Relaxed structures from a DFT study of these cases:
- a 2-atom W cluster on bare NiSi(010), in the setting Pnma, whose b is the shortest axis
- a single W adatom on bare NiSi(010), in the setting Pnma, whose b is the shortest axis
- a 3-atom W cluster on bare NiSi(010), in the setting Pnma, whose b is the shortest axis

They can include metastable forms and reference structures, such as a clean host or a free molecule. Learned potentials proposed many of the starting structures, and made any amorphous part.

A slab (Ni40Si40W, net moment 0.6 μB), relaxed in r2SCAN+rVV10 with the first 32 atoms held:
81
Lattice="10.1792 0 0 0 11.0949 0 0 0 25.1" pbc="T T F"
Si 4.181 0.468 2
Si 9.271 0.468 2
Si 1.636 2.305 2
Si 6.726 2.305 2
Ni 5.048 3.819 2
Ni 10.138 3.819 2
Ni 2.504 4.502 2
Ni 7.593 4.502 2
Si 4.181 6.016 2
Si 9.271 6.016 2
Si 1.636 7.853 2
Si 6.726 7.853 2
Ni 5.048 9.367 2
Ni 10.138 9.367 2
Ni 2.504 10.049 2
Ni 7.593 10.049 2
Ni 2.586 1.046 3.674
Ni 7.676 1.046 3.674
Ni 0.041 1.728 3.674
Ni 5.131 1.728 3.674
Si 3.453 3.242 3.674
Si 8.543 3.242 3.674
Si 0.908 5.079 3.674
Si 5.998 5.079 3.674
Ni 2.586 6.593 3.674
Ni 7.676 6.593 3.674
Ni 0.041 7.276 3.674
Ni 5.131 7.276 3.674
Si 3.453 8.79 3.674
Si 8.543 8.79 3.674
Si 0.908 10.627 3.674
Si 5.998 10.627 3.674
Si 4.176 5.839 5.215
Si 9.268 5.878 5.201
Si 1.635 7.988 5.205
Si 6.729 8.003 5.217
Ni 10.118 3.751 5.339
Ni 10.109 9.436 5.33
Si 9.266 0.522 5.37
Si 4.154 0.581 5.443
Si 1.601 2.198 5.427
Si 6.713 2.21 5.444
Ni 5.023 3.724 5.406
Ni 2.456 4.39 5.376
Ni 7.568 4.407 5.374
Ni 5.027 9.473 5.386
Ni 2.496 10.112 5.365
Ni 7.569 10.141 5.362
Ni 0.044 7.261 6.648
Ni 2.574 6.587 6.653
Ni 7.689 6.623 6.684
Ni 5.133 7.246 6.653
Si 3.422 8.688 6.918
Si 8.534 8.745 6.918
Si 0.845 5.142 6.953
Si 6.022 5.131 6.957
Ni 0.018 1.592 7.108
Si 0.886 10.55 7.136
Ni 2.535 1.076 7.225
Ni 7.679 1.074 7.208
Si 3.327 3.265 7.245
Si 8.76 3.502 7.177
Si 6.083 10.592 7.188
Ni 5.07 1.712 7.271
Ni 5.029 9.001 8.477
Ni 10.098 8.956 8.545
Si 4.11 0.044 8.585
Ni 4.946 4.112 8.551
Ni 2.423 4.94 8.563
Ni 7.592 4.978 8.619
Si 4.271 6.335 8.578
Si 6.722 7.439 8.623
Si 1.702 7.461 8.597
Ni 2.413 9.71 8.559
Ni 7.553 9.652 8.644
Si 9.237 6.714 8.689
Si 9.307 0.031 8.849
Si 6.632 2.675 8.77
Si 1.257 2.807 8.832
Ni 10.072 4.641 8.921
W 8.974 2.394 9.283

A slab (Ni40Si40W), relaxed in r2SCAN+rVV10 with the first 32 atoms held:
81
Lattice="10.1792 0 0 0 11.0949 0 0 0 25.1" pbc="T T F"
Si 4.181 0.468 2
Si 9.271 0.468 2
Si 1.636 2.305 2
Si 6.726 2.305 2
Ni 5.048 3.819 2
Ni 10.138 3.819 2
Ni 2.504 4.502 2
Ni 7.593 4.502 2
Si 4.181 6.016 2
Si 9.271 6.016 2
Si 1.636 7.853 2
Si 6.726 7.853 2
Ni 5.048 9.367 2
Ni 10.138 9.367 2
Ni 2.504 10.049 2
Ni 7.593 10.049 2
Ni 2.586 1.046 3.674
Ni 7.676 1.046 3.674
Ni 0.041 1.728 3.674
Ni 5.131 1.728 3.674
Si 3.453 3.242 3.674
Si 8.543 3.242 3.674
Si 0.908 5.079 3.674
Si 5.998 5.079 3.674
Ni 2.586 6.593 3.674
Ni 7.676 6.593 3.674
Ni 0.041 7.276 3.674
Ni 5.131 7.276 3.674
Si 3.453 8.79 3.674
Si 8.543 8.79 3.674
Si 0.908 10.627 3.674
Si 5.998 10.627 3.674
Si 9.276 0.337 5.238
Si 4.192 0.405 5.271
Si 1.644 2.416 5.259
Si 6.68 2.372 5.271
Ni 5.04 9.31 5.298
Ni 2.487 10.005 5.348
Ni 7.579 9.963 5.346
Ni 5.024 3.852 5.368
Ni 10.128 3.912 5.393
Ni 7.57 4.542 5.358
Ni 2.497 4.572 5.367
Si 4.181 6.065 5.378
Si 9.24 6.108 5.434
Si 1.632 7.795 5.425
Si 6.703 7.764 5.407
Ni 10.118 9.299 5.394
Ni 7.687 1.04 6.738
Ni 0.03 1.713 6.738
Ni 2.594 1.076 6.793
Si 8.499 3.171 6.927
Si 6.011 10.599 6.888
Ni 5.152 1.612 6.952
Si 3.468 3.194 6.96
Si 0.931 10.666 6.969
Si 5.961 5.046 7.143
Ni 5.123 7.19 7.085
Si 3.646 9.067 7.093
Si 0.999 5.095 7.161
Ni 7.638 6.637 7.185
Ni 2.607 6.671 7.192
Ni -0.001 7.284 7.235
Si 8.42 8.822 7.213
Ni 10.103 3.599 8.466
Si 9.385 0.697 8.626
Si 1.505 1.99 8.65
Si 6.86 2.047 8.646
Ni 4.994 3.505 8.614
Ni 2.465 4.177 8.644
Ni 7.523 4.266 8.552
Si 9.211 5.706 8.603
Ni 10.042 9.601 8.551
Ni 2.486 10.414 8.649
Ni 7.512 10.455 8.594
Si 4.186 5.709 8.848
Si 1.53 8.153 8.813
Si 6.342 8.444 8.822
Ni 4.957 10.451 8.827
Si 3.847 1.351 8.91
W 3.921 8.134 9.233

A slab (Ni40Si40W), relaxed in RPBE with the first 32 atoms held:
81
Lattice="10.1792 0 0 0 11.0949 0 0 0 25.1" pbc="T T F"
Si 4.181 0.468 2
Si 9.271 0.468 2
Si 1.636 2.305 2
Si 6.726 2.305 2
Ni 5.048 3.819 2
Ni 10.138 3.819 2
Ni 2.504 4.502 2
Ni 7.593 4.502 2
Si 4.181 6.016 2
Si 9.271 6.016 2
Si 1.636 7.853 2
Si 6.726 7.853 2
Ni 5.048 9.367 2
Ni 10.138 9.367 2
Ni 2.504 10.049 2
Ni 7.593 10.049 2
Ni 2.586 1.046 3.674
Ni 7.676 1.046 3.674
Ni 0.041 1.728 3.674
Ni 5.131 1.728 3.674
Si 3.453 3.242 3.674
Si 8.543 3.242 3.674
Si 0.908 5.079 3.674
Si 5.998 5.079 3.674
Ni 2.586 6.593 3.674
Ni 7.676 6.593 3.674
Ni 0.041 7.276 3.674
Ni 5.131 7.276 3.674
Si 3.453 8.79 3.674
Si 8.543 8.79 3.674
Si 0.908 10.627 3.674
Si 5.998 10.627 3.674
Si 4.194 5.914 5.315
Si 6.741 7.923 5.345
Ni 10.116 3.752 5.376
Ni 2.489 4.406 5.406
Ni 7.569 4.448 5.42
Si 9.286 5.992 5.355
Si 1.595 7.889 5.351
Ni 10.114 9.413 5.434
Ni 2.475 10.105 5.419
Ni 7.574 10.128 5.439
Si 4.166 0.593 5.52
Si 9.266 0.562 5.457
Si 1.619 2.172 5.493
Si 6.731 2.202 5.507
Ni 5.024 3.738 5.459
Ni 5.035 9.46 5.45
Ni 2.609 6.587 6.883
Ni 5.128 7.258 6.885
Si 0.929 5.008 7.019
Ni 7.704 6.622 6.957
Si 6.015 5.08 7.108
Ni 0.082 7.159 7.108
Si 3.412 8.768 7.061
Si 8.574 8.776 7.074
Ni 0.027 1.645 7.225
Si 8.716 3.588 7.247
Ni 7.686 1.126 7.345
Si 3.357 3.327 7.334
Si 6.107 10.538 7.338
Si 0.881 10.56 7.283
Ni 2.554 1.11 7.366
Ni 5.103 1.722 7.388
Ni 4.989 9.061 8.745
Si 4.154 0.149 8.819
Ni 4.932 4.1 8.798
Ni 2.416 4.924 8.82
Ni 10.098 9.058 8.846
Ni 2.427 9.796 8.79
Ni 7.53 4.943 8.918
Si 4.255 6.331 8.862
Si 6.553 7.374 8.912
Si 1.793 7.549 8.874
Ni 7.573 9.564 8.903
Si 6.602 2.602 9.025
Si 1.285 2.853 8.977
Ni 10.057 4.951 9.02
Si 9.251 0.153 9.053
Si 8.951 6.976 9.155
W 9.014 2.605 9.403

A slab (Ni40Si40W2), relaxed in r2SCAN+rVV10 with the first 32 atoms held:
82
Lattice="10.1792 0 0 0 11.0949 0 0 0 25.1" pbc="T T F"
Si 4.181 0.468 2
Si 9.271 0.468 2
Si 1.636 2.305 2
Si 6.726 2.305 2
Ni 5.048 3.819 2
Ni 10.138 3.819 2
Ni 2.504 4.502 2
Ni 7.593 4.502 2
Si 4.181 6.016 2
Si 9.271 6.016 2
Si 1.636 7.853 2
Si 6.726 7.853 2
Ni 5.048 9.367 2
Ni 10.138 9.367 2
Ni 2.504 10.049 2
Ni 7.593 10.049 2
Ni 2.586 1.046 3.674
Ni 7.676 1.046 3.674
Ni 0.041 1.728 3.674
Ni 5.131 1.728 3.674
Si 3.453 3.242 3.674
Si 8.543 3.242 3.674
Si 0.908 5.079 3.674
Si 5.998 5.079 3.674
Ni 2.586 6.593 3.674
Ni 7.676 6.593 3.674
Ni 0.041 7.276 3.674
Ni 5.131 7.276 3.674
Si 3.453 8.79 3.674
Si 8.543 8.79 3.674
Si 0.908 10.627 3.674
Si 5.998 10.627 3.674
Si 4.156 0.417 5.289
Si 9.215 0.418 5.306
Si 6.734 2.333 5.3
Si 1.629 2.405 5.272
Ni 5.027 3.841 5.329
Ni 7.595 4.537 5.286
Si 4.182 6.034 5.35
Ni 5.056 9.323 5.325
Ni 10.138 3.904 5.392
Ni 2.473 4.577 5.382
Si 1.601 7.784 5.411
Si 6.74 7.778 5.385
Ni 10.112 9.338 5.373
Ni 2.495 9.972 5.391
Ni 7.579 10 5.409
Si 9.257 6.089 5.457
Ni 2.562 1.101 6.842
Ni 0.024 1.728 6.804
Ni 5.141 1.706 6.852
Si 3.465 3.23 6.928
Si 8.531 3.286 6.923
Si 5.968 10.664 6.944
Ni 7.67 1.169 7.048
Ni 5.177 7.154 7.016
Si 0.927 10.649 6.984
Si 6.146 4.741 7.085
Ni 2.644 6.639 7.126
Ni 7.647 6.626 7.142
Ni 0.098 7.205 7.182
Si 8.499 8.717 7.153
Si 3.719 9.012 7.157
Si 1.024 5.012 7.295
Ni 10.035 3.612 8.544
Ni 10.099 9.427 8.514
Si 9.352 0.451 8.592
Ni 7.511 10.251 8.574
Ni 2.526 10.352 8.628
Ni 7.232 3.317 8.734
Ni 4.85 3.406 8.774
Ni 2.348 3.523 8.809
Si 1.605 8.03 8.811
Si 3.749 1.266 8.858
Si 1.24 1.543 8.895
Si 8.51 5.245 8.947
Si 6.505 8.249 8.902
Si 6.221 1.239 8.976
Ni 5.027 10.242 8.955
Si 3.601 5.338 9.157
W 6.093 5.811 9.184
W 3.982 7.746 9.203

A slab (Ni40Si40W2), relaxed in r2SCAN+rVV10 with the first 32 atoms held:
82
Lattice="10.1792 0 0 0 11.0949 0 0 0 25.1" pbc="T T F"
Si 4.181 0.468 2
Si 9.271 0.468 2
Si 1.636 2.305 2
Si 6.726 2.305 2
Ni 5.048 3.819 2
Ni 10.138 3.819 2
Ni 2.504 4.502 2
Ni 7.593 4.502 2
Si 4.181 6.016 2
Si 9.271 6.016 2
Si 1.636 7.853 2
Si 6.726 7.853 2
Ni 5.048 9.367 2
Ni 10.138 9.367 2
Ni 2.504 10.049 2
Ni 7.593 10.049 2
Ni 2.586 1.046 3.674
Ni 7.676 1.046 3.674
Ni 0.041 1.728 3.674
Ni 5.131 1.728 3.674
Si 3.453 3.242 3.674
Si 8.543 3.242 3.674
Si 0.908 5.079 3.674
Si 5.998 5.079 3.674
Ni 2.586 6.593 3.674
Ni 7.676 6.593 3.674
Ni 0.041 7.276 3.674
Ni 5.131 7.276 3.674
Si 3.453 8.79 3.674
Si 8.543 8.79 3.674
Si 0.908 10.627 3.674
Si 5.998 10.627 3.674
Si 4.164 0.326 5.24
Si 9.255 0.34 5.228
Si 1.63 2.431 5.204
Si 6.736 2.425 5.212
Ni 4.99 3.856 5.271
Ni 7.576 4.546 5.334
Si 4.124 6.046 5.341
Ni 0.012 9.306 5.314
Ni 10.116 3.9 5.355
Ni 2.457 4.564 5.352
Si 9.273 6.052 5.361
Si 6.721 7.742 5.398
Ni 5.024 9.292 5.448
Si 1.675 7.743 5.474
Ni 2.503 9.933 5.468
Ni 7.544 9.955 5.471
Ni 2.572 1.111 6.718
Ni 7.713 1.132 6.74
Ni 0.027 1.76 6.674
Ni 5.092 1.796 6.653
Si 3.406 3.245 6.953
Si 8.509 3.264 6.986
Si 0.857 10.748 6.997
Si 5.922 10.927 7.047
Si 5.945 4.849 7.08
Ni 7.66 6.378 7.092
Ni 5.062 7.023 7.102
Ni 0.028 7.167 7.118
Si 0.966 5.047 7.166
Si 9 9.18 7.171
Ni 2.555 6.751 7.405
Si 3.737 8.903 7.494
W 6.62 8.746 7.821
Ni 2.464 10.477 8.545
Si 1.664 2.036 8.642
Ni 4.98 3.402 8.601
Ni 10.096 3.516 8.553
Si 4.074 1.199 8.728
Si 6.795 2.007 8.708
Ni 2.451 4.231 8.666
Ni 7.454 4.274 8.683
Si 1.335 8.413 8.665
Si 9.39 1.19 8.752
Si 4.215 5.642 8.796
Si 9.285 5.655 8.809
Ni 7.61 10.884 8.876
Ni 10.066 10.115 8.996
Ni 4.981 10.263 8.955
Si 6.454 6.531 9.157
W 8.587 7.987 9.194

A slab (Ni40Si40W2), relaxed in RPBE with the first 32 atoms held:
82
Lattice="10.1792 0 0 0 11.0949 0 0 0 25.1" pbc="T T F"
Si 4.181 0.468 2
Si 9.271 0.468 2
Si 1.636 2.305 2
Si 6.726 2.305 2
Ni 5.048 3.819 2
Ni 10.138 3.819 2
Ni 2.504 4.502 2
Ni 7.593 4.502 2
Si 4.181 6.016 2
Si 9.271 6.016 2
Si 1.636 7.853 2
Si 6.726 7.853 2
Ni 5.048 9.367 2
Ni 10.138 9.367 2
Ni 2.504 10.049 2
Ni 7.593 10.049 2
Ni 2.586 1.046 3.674
Ni 7.676 1.046 3.674
Ni 0.041 1.728 3.674
Ni 5.131 1.728 3.674
Si 3.453 3.242 3.674
Si 8.543 3.242 3.674
Si 0.908 5.079 3.674
Si 5.998 5.079 3.674
Ni 2.586 6.593 3.674
Ni 7.676 6.593 3.674
Ni 0.041 7.276 3.674
Ni 5.131 7.276 3.674
Si 3.453 8.79 3.674
Si 8.543 8.79 3.674
Si 0.908 10.627 3.674
Si 5.998 10.627 3.674
Si 4.145 0.459 5.381
Si 9.232 0.461 5.397
Si 6.735 2.299 5.377
Si 1.644 2.357 5.358
Ni 5.026 3.85 5.399
Ni 10.141 3.898 5.438
Ni 7.586 4.54 5.356
Ni 2.471 4.584 5.447
Si 4.189 6.085 5.435
Si 6.732 7.753 5.449
Ni 5.04 9.321 5.413
Ni 10.107 9.328 5.447
Si 9.275 6.119 5.524
Si 1.594 7.723 5.515
Ni 2.484 9.957 5.47
Ni 7.577 10.006 5.461
Ni 2.576 1.113 7.037
Ni 0.057 1.735 6.976
Ni 5.152 1.703 7.013
Si 8.557 3.332 7.047
Si 3.479 3.283 7.066
Si 0.926 10.605 7.142
Si 5.983 10.629 7.09
Ni 7.687 1.175 7.174
Si 6.133 4.733 7.215
Ni 7.661 6.632 7.224
Ni 5.187 7.148 7.179
Ni 2.633 6.613 7.286
Si 8.495 8.776 7.282
Si 3.688 9.03 7.299
Si 1.022 4.913 7.424
Ni 0.04 7.125 7.421
Si 9.339 0.524 8.809
Ni 10.014 3.575 8.808
Ni 10.064 9.443 8.766
Ni 7.519 10.278 8.815
Ni 2.503 10.342 8.885
Ni 4.908 3.409 8.991
Ni 7.349 3.382 8.96
Ni 2.376 3.494 9.007
Si 1.569 7.987 9.027
Si 3.79 1.261 9.082
Si 8.652 5.431 9.059
Si 6.281 1.292 9.19
Si 1.276 1.491 9.184
Si 6.516 8.261 9.162
Ni 5.036 10.264 9.179
Si 3.643 5.347 9.414
W 6.167 5.812 9.353
W 3.962 7.777 9.384

A slab (Ni40Si40W3), relaxed in r2SCAN+rVV10 with the first 32 atoms held:
83
Lattice="10.1792 0 0 0 11.0949 0 0 0 25.1" pbc="T T F"
Si 4.181 0.468 2
Si 9.271 0.468 2
Si 1.636 2.305 2
Si 6.726 2.305 2
Ni 5.048 3.819 2
Ni 10.138 3.819 2
Ni 2.504 4.502 2
Ni 7.593 4.502 2
Si 4.181 6.016 2
Si 9.271 6.016 2
Si 1.636 7.853 2
Si 6.726 7.853 2
Ni 5.048 9.367 2
Ni 10.138 9.367 2
Ni 2.504 10.049 2
Ni 7.593 10.049 2
Ni 2.586 1.046 3.674
Ni 7.676 1.046 3.674
Ni 0.041 1.728 3.674
Ni 5.131 1.728 3.674
Si 3.453 3.242 3.674
Si 8.543 3.242 3.674
Si 0.908 5.079 3.674
Si 5.998 5.079 3.674
Ni 2.586 6.593 3.674
Ni 7.676 6.593 3.674
Ni 0.041 7.276 3.674
Ni 5.131 7.276 3.674
Si 3.453 8.79 3.674
Si 8.543 8.79 3.674
Si 0.908 10.627 3.674
Si 5.998 10.627 3.674
Si 4.175 5.898 5.246
Ni 10.133 3.77 5.326
Ni 7.581 4.466 5.342
Si 9.293 5.969 5.293
Si 1.577 7.946 5.266
Si 6.744 7.953 5.265
Si 4.172 0.546 5.436
Si 9.248 0.56 5.392
Si 1.665 2.245 5.39
Si 6.703 2.294 5.359
Ni 5.005 3.752 5.382
Ni 2.477 4.415 5.387
Ni 10.087 9.435 5.378
Ni 5.045 9.451 5.377
Ni 2.481 10.091 5.356
Ni 7.601 10.103 5.367
Ni 2.565 6.597 6.718
Ni 7.701 6.63 6.792
Ni 5.127 7.256 6.753
Si 6.01 5.131 6.917
Ni 7.678 1.224 7.045
Ni 0.097 1.746 7.034
Si 0.861 5.064 6.956
Ni 0.061 7.203 6.974
Si 3.467 8.758 6.961
Ni 2.617 1.055 7.137
Si 8.663 3.474 7.134
Si 8.549 8.78 7.053
Si 6.188 10.489 7.111
Si 0.871 10.579 7.077
Ni 5.101 1.745 7.228
Si 3.375 3.255 7.239
Ni 4.899 4.281 8.615
Ni 2.401 4.834 8.556
Si 1.82 7.692 8.612
Ni 5.091 9.056 8.593
Ni 2.462 9.88 8.6
Ni 7.473 4.89 8.658
Si 4.01 6.474 8.691
Ni 9.896 4.637 8.842
Si 6.398 7.052 8.781
Ni 10.15 9.045 8.75
Si 4.092 0.241 8.905
Si 6.534 2.764 8.879
Si 8.898 6.87 8.913
Ni 7.586 8.971 9.093
W 8.942 2.09 9.221
W 6.523 0.346 9.251
W 0.8 0.631 9.253
Si 1.277 3.022 9.253
Si 8.845 10.708 9.804

A slab (Ni40Si40W3), relaxed in r2SCAN+rVV10 with the first 32 atoms held:
83
Lattice="10.1792 0 0 0 11.0949 0 0 0 25.1" pbc="T T F"
Si 4.181 0.468 2
Si 9.271 0.468 2
Si 1.636 2.305 2
Si 6.726 2.305 2
Ni 5.048 3.819 2
Ni 10.138 3.819 2
Ni 2.504 4.502 2
Ni 7.593 4.502 2
Si 4.181 6.016 2
Si 9.271 6.016 2
Si 1.636 7.853 2
Si 6.726 7.853 2
Ni 5.048 9.367 2
Ni 10.138 9.367 2
Ni 2.504 10.049 2
Ni 7.593 10.049 2
Ni 2.586 1.046 3.674
Ni 7.676 1.046 3.674
Ni 0.041 1.728 3.674
Ni 5.131 1.728 3.674
Si 3.453 3.242 3.674
Si 8.543 3.242 3.674
Si 0.908 5.079 3.674
Si 5.998 5.079 3.674
Ni 2.586 6.593 3.674
Ni 7.676 6.593 3.674
Ni 0.041 7.276 3.674
Ni 5.131 7.276 3.674
Si 3.453 8.79 3.674
Si 8.543 8.79 3.674
Si 0.908 10.627 3.674
Si 5.998 10.627 3.674
Si 4.205 0.37 5.274
Si 9.21 0.379 5.272
Si 6.747 2.347 5.299
Si 1.629 2.421 5.252
Ni 5.04 3.854 5.344
Ni 7.59 4.551 5.329
Ni 10.113 3.911 5.389
Ni 2.462 4.566 5.386
Si 4.16 6.026 5.357
Si 9.291 6.085 5.392
Si 1.622 7.776 5.435
Si 6.706 7.751 5.397
Ni 5.062 9.313 5.372
Ni 10.115 9.329 5.357
Ni 2.503 9.972 5.371
Ni 7.544 9.976 5.381
Ni 0.021 1.722 6.727
Ni 2.579 1.063 6.761
Ni 5.159 1.687 6.801
Si 3.47 3.189 6.928
Ni 7.701 1.123 6.985
Si 8.496 3.26 6.96
Ni 7.736 6.581 7.048
Ni 5.134 7.089 7.048
Si 0.928 10.651 6.966
Si 6.123 4.849 7.142
Ni 0.07 7.275 7.138
Si 3.616 8.881 7.083
Si 8.512 8.854 7.093
Si 6.014 10.634 7.065
Si 0.819 5.082 7.229
Ni 2.555 6.583 7.227
Ni 10.038 3.499 8.55
Si 9.478 0.635 8.623
Ni 2.353 4.098 8.591
Ni 10.11 9.547 8.614
Ni 2.577 10.32 8.577
Si 1.492 1.905 8.68
Ni 4.934 3.429 8.659
Si 3.859 1.25 8.779
Ni 7.359 3.697 8.844
Ni 7.62 10.385 8.762
Si 6.357 1.46 8.927
Si 4.018 5.569 8.851
Si 1.544 8.074 8.926
Ni 5.057 10.45 9.106
Si 8.928 5.316 9.234
W 6.411 6.244 9.232
W 3.988 7.988 9.247
W 8.446 7.702 9.262
Si 6.31 8.717 9.808

A slab (Ni40Si40W3), relaxed in r2SCAN+rVV10 with the first 32 atoms held:
83
Lattice="10.1792 0 0 0 11.0949 0 0 0 25.1" pbc="T T F"
Si 4.181 0.468 2
Si 9.271 0.468 2
Si 1.636 2.305 2
Si 6.726 2.305 2
Ni 5.048 3.819 2
Ni 10.138 3.819 2
Ni 2.504 4.502 2
Ni 7.593 4.502 2
Si 4.181 6.016 2
Si 9.271 6.016 2
Si 1.636 7.853 2
Si 6.726 7.853 2
Ni 5.048 9.367 2
Ni 10.138 9.367 2
Ni 2.504 10.049 2
Ni 7.593 10.049 2
Ni 2.586 1.046 3.674
Ni 7.676 1.046 3.674
Ni 0.041 1.728 3.674
Ni 5.131 1.728 3.674
Si 3.453 3.242 3.674
Si 8.543 3.242 3.674
Si 0.908 5.079 3.674
Si 5.998 5.079 3.674
Ni 2.586 6.593 3.674
Ni 7.676 6.593 3.674
Ni 0.041 7.276 3.674
Ni 5.131 7.276 3.674
Si 3.453 8.79 3.674
Si 8.543 8.79 3.674
Si 0.908 10.627 3.674
Si 5.998 10.627 3.674
Si 4.155 0.385 5.268
Si 9.256 0.38 5.278
Si 1.611 2.398 5.263
Si 6.709 2.399 5.253
Ni 2.499 4.559 5.349
Ni 7.593 4.552 5.335
Ni 5.054 9.316 5.337
Ni 5.03 3.899 5.378
Ni 10.114 3.923 5.385
Si 4.176 6.08 5.373
Si 1.602 7.783 5.399
Si 6.782 7.806 5.4
Ni 10.11 9.303 5.375
Ni 2.486 9.961 5.387
Ni 7.592 9.978 5.405
Si 9.207 6.148 5.464
Ni 2.572 1.089 6.797
Ni 7.661 1.1 6.775
Ni 0.029 1.702 6.813
Ni 5.109 1.713 6.797
Si 0.907 10.647 6.925
Si 5.974 10.66 6.936
Si 3.432 3.243 6.983
Si 8.533 3.254 6.981
Ni 5.199 7.239 7.022
Si 6.228 4.828 7.15
Ni 2.632 6.693 7.07
Si 1.145 4.773 7.161
Ni 0.045 7.206 7.241
Si 3.669 8.989 7.162
Ni 7.698 6.816 7.255
Si 8.733 8.979 7.362
Ni 2.488 10.358 8.614
Ni 7.524 10.456 8.604
Ni 4.987 3.461 8.694
Ni 10.07 3.498 8.682
Si 3.746 1.312 8.831
Si 6.277 1.415 8.841
Si 8.82 1.392 8.847
Si 1.17 1.347 8.88
Ni 7.496 3.496 8.947
Si 6.474 8.433 8.949
Ni 4.984 10.295 8.93
Ni 10.101 10.407 8.867
Ni 2.369 3.317 8.989
Si 1.353 8.402 8.992
Si 8.794 5.557 9.078
W 1.191 5.956 9.195
W 5.953 6.017 9.188
W 3.876 7.643 9.212
Si 3.583 5.175 9.486

A slab (Ni40Si40W3), relaxed in RPBE with the first 32 atoms held:
83
Lattice="10.1792 0 0 0 11.0949 0 0 0 25.1" pbc="T T F"
Si 4.181 0.468 2
Si 9.271 0.468 2
Si 1.636 2.305 2
Si 6.726 2.305 2
Ni 5.048 3.819 2
Ni 10.138 3.819 2
Ni 2.504 4.502 2
Ni 7.593 4.502 2
Si 4.181 6.016 2
Si 9.271 6.016 2
Si 1.636 7.853 2
Si 6.726 7.853 2
Ni 5.048 9.367 2
Ni 10.138 9.367 2
Ni 2.504 10.049 2
Ni 7.593 10.049 2
Ni 2.586 1.046 3.674
Ni 7.676 1.046 3.674
Ni 0.041 1.728 3.674
Ni 5.131 1.728 3.674
Si 3.453 3.242 3.674
Si 8.543 3.242 3.674
Si 0.908 5.079 3.674
Si 5.998 5.079 3.674
Ni 2.586 6.593 3.674
Ni 7.676 6.593 3.674
Ni 0.041 7.276 3.674
Ni 5.131 7.276 3.674
Si 3.453 8.79 3.674
Si 8.543 8.79 3.674
Si 0.908 10.627 3.674
Si 5.998 10.627 3.674
Si 9.256 0.43 5.347
Si 4.155 0.424 5.356
Si 1.628 2.344 5.372
Si 6.702 2.334 5.363
Ni 5.03 3.906 5.448
Ni 2.471 4.571 5.447
Ni 7.59 4.551 5.416
Si 6.735 7.756 5.446
Ni 5.033 9.305 5.425
Ni 10.126 9.317 5.413
Ni 7.574 9.975 5.442
Ni 10.133 3.886 5.464
Si 4.165 6.123 5.474
Si 9.328 6.098 5.477
Si 1.582 7.69 5.532
Ni 2.475 9.944 5.452
Ni 2.589 1.074 7.007
Ni 7.669 1.068 6.991
Ni 0.045 1.67 6.965
Ni 5.127 1.679 6.987
Si 3.459 3.268 7.074
Si 8.531 3.253 7.085
Si 0.902 10.571 7.129
Si 5.987 10.583 7.126
Ni 7.747 6.637 7.172
Ni 5.199 7.196 7.206
Si 6.19 4.847 7.285
Si 3.658 9.108 7.292
Si 8.739 9.05 7.275
Ni 2.618 6.663 7.356
Ni 0.088 7.039 7.378
Si 1.103 4.844 7.479
Ni 10.067 3.422 8.843
Ni 5.03 3.523 8.865
Ni 2.412 10.336 8.919
Ni 7.519 10.397 8.93
Si 1.18 1.362 9.105
Si 3.71 1.424 9.133
Si 8.81 1.364 9.1
Si 6.283 1.45 9.079
Ni 2.452 3.447 9.075
Ni 7.528 3.536 9.155
Si 8.997 5.438 9.179
Ni 10.03 10.377 9.162
Ni 4.908 10.536 9.193
Si 3.821 5.444 9.264
Si 1.108 8.261 9.311
W 6.38 6.167 9.373
W 3.711 7.895 9.363
W 8.538 7.868 9.359
Si 6.125 8.644 9.705
